Relaxed structures from a DFT study of these cases:
- the C-O pair (interstitial C and interstitial O) in CuAl2 (I4/mcm); θ phase structure, 96-site supercell
- interstitial C in CuAl2 (I4/mcm); θ phase structure, 96-site supercell
- interstitial O in CuAl2 (I4/mcm); θ phase structure, 96-site supercell

They can include metastable forms, forms that only their symmetry keeps from distorting, and reference structures, such as a clean host or a free molecule. Many lattices were held, and may come from another functional. Learned potentials proposed many of the starting structures, and made any amorphous part.

A supercell with interstitial C and interstitial O (64 Al, 1 C, 32 Cu and 1 O atoms), relaxed in r2SCAN:
98
Lattice="0 -11.9845 0 11.9845 0 0 -5.9923 -5.9923 9.5887" pbc="T T T"
Al 3.936 -11.045 0.025
Al 9.928 -11.037 0.001
Al 2.036 -6.939 0.014
Al 3.943 -5.053 0.001
Al 0.955 -3.944 0.019
Al 11.036 -2.041 0.019
Al 2.029 -0.967 0.047
Al 8.042 -0.96 0.014
Al 0.927 -9.929 0.058
Al 5.052 -2.069 0.058
Cu -0.01 -11.987 1.221
Cu 5.991 -11.994 1.203
Cu 2.987 -8.989 1.203
Cu 8.977 -8.984 1.175
Cu -0.022 -5.978 1.214
Cu 5.997 -6.004 1.175
Cu 2.994 -3.006 1.221
Cu 9.002 -3.018 1.214
Al 6.824 -8.156 2.245
Al 3.955 -12.938 2.398
Al 9.946 -12.947 2.406
Al 8.039 -11.065 2.368
Al 2.043 -11.026 2.398
Al -0.944 -9.965 2.384
Al 4.984 -9.997 2.408
Al 0.97 -8.029 2.407
Al 10.104 -7.129 2.391
Al 3.915 -6.942 2.368
Al 2.033 -5.035 2.406
Al 7.851 -4.876 2.391
Al -0.901 -3.897 2.423
Al 5.016 -3.94 2.384
Al 0.973 -2.023 2.413
Al 6.952 -2.026 2.407
O 8.96 -6.02 3.322
Cu 0.021 -11.994 3.604
Cu 5.994 -11.971 3.601
Cu 9.005 -9.095 3.57
Cu 3.01 -8.986 3.601
Cu 0.019 -5.989 3.623
Cu 5.886 -5.975 3.57
Cu 2.986 -2.975 3.604
Cu 8.992 -2.977 3.623
Al 7.869 -7.112 4.478
Al -0.952 -14.023 4.81
Al 4.99 -13.95 4.802
Al 2.051 -12.929 4.807
Al 8.029 -12.926 4.808
Al -2.02 -11.074 4.788
Al 3.969 -11.012 4.825
Al 1.031 -9.991 4.802
Al 6.96 -9.935 4.787
Al -0.831 -8.145 4.778
Al 5.045 -8.021 4.787
Al 2.054 -6.952 4.808
Al -2.162 -5.159 4.848
Al 3.907 -5.016 4.788
Al 0.958 -3.948 4.81
Al 6.836 -3.827 4.778
Cu -2.996 -14.984 5.997
Cu 3.003 -14.969 5.994
Cu 0.012 -11.977 5.994
Cu 6.004 -11.947 6.004
Cu -2.952 -9.008 5.971
Cu 3.034 -8.976 6.004
Cu -0.003 -5.992 5.997
Cu 5.973 -5.948 5.971
C -3.357 -6.353 6.1
Al -0.906 -15.887 7.197
Al 5.048 -15.916 7.195
Al 0.981 -13.999 7.175
Al 6.948 -14 7.195
Al -2.05 -12.92 7.179
Al 3.963 -12.928 7.199
Al -3.945 -11.016 7.201
Al 2.053 -11.018 7.199
Al -0.935 -9.933 7.195
Al 5.103 -9.878 7.21
Al 0.981 -8.032 7.195
Al 7.047 -7.933 7.19
Al 3.965 -6.941 7.201
Al 2.06 -5.046 7.179
Al -1.94 -7.043 7.295
Al -4.047 -4.936 7.295
Cu -2.99 -14.983 8.393
Cu 2.998 -14.982 8.374
Cu -0.002 -11.983 8.374
Cu 5.999 -11.964 8.396
Cu -2.988 -9.007 8.411
Cu 3.017 -8.982 8.396
Cu -0.002 -5.986 8.393
Cu 5.974 -5.984 8.411
Al 5.046 -14.026 9.541
Al 2.051 -12.93 9.546
Al 0.955 -9.935 9.541
Al 0.959 -15.952 9.564
Al -0.971 -14.021 9.564
Al 3.957 -11.024 9.566

A supercell with interstitial C and interstitial O (64 Al, 1 C, 32 Cu and 1 O atoms), relaxed in r2SCAN:
98
Lattice="0 -11.9845 0 11.9845 0 0 -5.9923 -5.9923 9.5887" pbc="T T T"
Al 9.948 -11.023 0.016
Al 5.046 -8.038 0.009
Al 2.035 -6.952 0.016
Al 11.034 -2.05 0.009
Cu 0.015 -11.973 1.2
Cu 6 -12.005 1.177
Cu 2.985 -9.004 1.2
Cu 8.993 -8.941 1.187
Cu -0.048 -5.996 1.187
Cu 6.016 -6.008 1.209
Cu 3.016 -3.004 1.177
Cu 9.004 -3.02 1.209
Al 6.863 -8.12 2.341
Al -0.868 -3.866 2.341
Al 3.907 -12.896 2.358
Al 9.958 -12.86 2.37
Al 2.024 -11.013 2.401
Al 8.022 -10.999 2.378
Al 4.986 -9.978 2.392
Al -0.954 -9.937 2.385
Al 0.949 -8.035 2.385
Al 3.872 -6.962 2.37
Al 9.956 -6.96 2.437
Al 2.01 -5.025 2.378
Al 4.88 -4.096 2.363
Al 0.99 -1.99 2.392
Al 7.093 -1.884 2.363
Al 7.692 -4.696 2.543
C 6.349 -3.353 3.509
Cu 0.009 -11.965 3.597
Cu 5.983 -11.959 3.58
Cu 2.977 -8.998 3.597
Cu 8.982 -8.997 3.575
Cu 5.805 -6.129 3.621
Cu 0.008 -5.985 3.575
O 8.826 -5.829 3.608
Cu 2.971 -2.987 3.58
Cu 9.125 -2.809 3.621
Al 5.076 -14.064 4.642
Al 7.857 -7.069 4.724
Al -1.92 -4.861 4.724
Al -0.874 -13.989 4.832
Al 2.045 -12.933 4.792
Al -1.986 -10.968 4.795
Al 3.945 -11.034 4.792
Al 0.968 -9.956 4.801
Al 6.951 -9.962 4.788
Al -0.909 -8.08 4.769
Al 5.001 -8.115 4.832
Al 1.98 -7.002 4.795
Al 0.974 -3.955 4.788
Al 8.118 -12.833 4.861
Al 3.845 -5.122 4.861
Al 6.943 -3.946 5.253
Cu -2.949 -14.988 6.02
Cu 3.054 -14.979 5.965
Cu 0.016 -11.967 6.001
Cu 5.991 -12.043 5.965
Cu 2.978 -9.005 6.001
Cu -3.004 -8.946 5.971
Cu -0.042 -5.984 5.971
Cu 5.999 -6.039 6.02
Al 5.028 -15.965 7.239
Al -0.903 -15.906 7.232
Al 0.995 -14.015 7.176
Al 6.976 -14.017 7.239
Al -2.027 -12.938 7.21
Al 3.952 -12.941 7.174
Al -3.95 -11.03 7.175
Al 2.048 -11.037 7.199
Al 5.026 -9.983 7.176
Al -0.958 -9.942 7.191
Al 6.918 -8.085 7.232
Al 0.953 -8.03 7.191
Al -1.996 -6.993 7.198
Al 3.949 -6.961 7.21
Al 2.042 -5.038 7.175
Al -3.851 -5.137 7.318
Cu -2.975 -14.991 8.41
Cu 3.01 -14.982 8.372
Cu 0.009 -11.995 8.388
Cu 5.993 -11.998 8.372
Cu -2.992 -9.007 8.372
Cu 3.006 -8.997 8.388
Cu 0.018 -5.996 8.372
Cu 6.003 -6.013 8.41
Al -2.051 -11.07 9.532
Al 0.965 -9.953 9.545
Al 2.082 -6.937 9.532
Al -2.016 -17.032 9.581
Al -5.027 -15.946 9.585
Al 0.964 -15.937 9.561
Al 5.051 -14.039 9.554
Al 2.045 -12.935 9.555
Al 3.947 -11.033 9.555
Al -5.036 -9.952 9.561
Al -0.937 -8.052 9.556
Al -3.941 -6.972 9.581
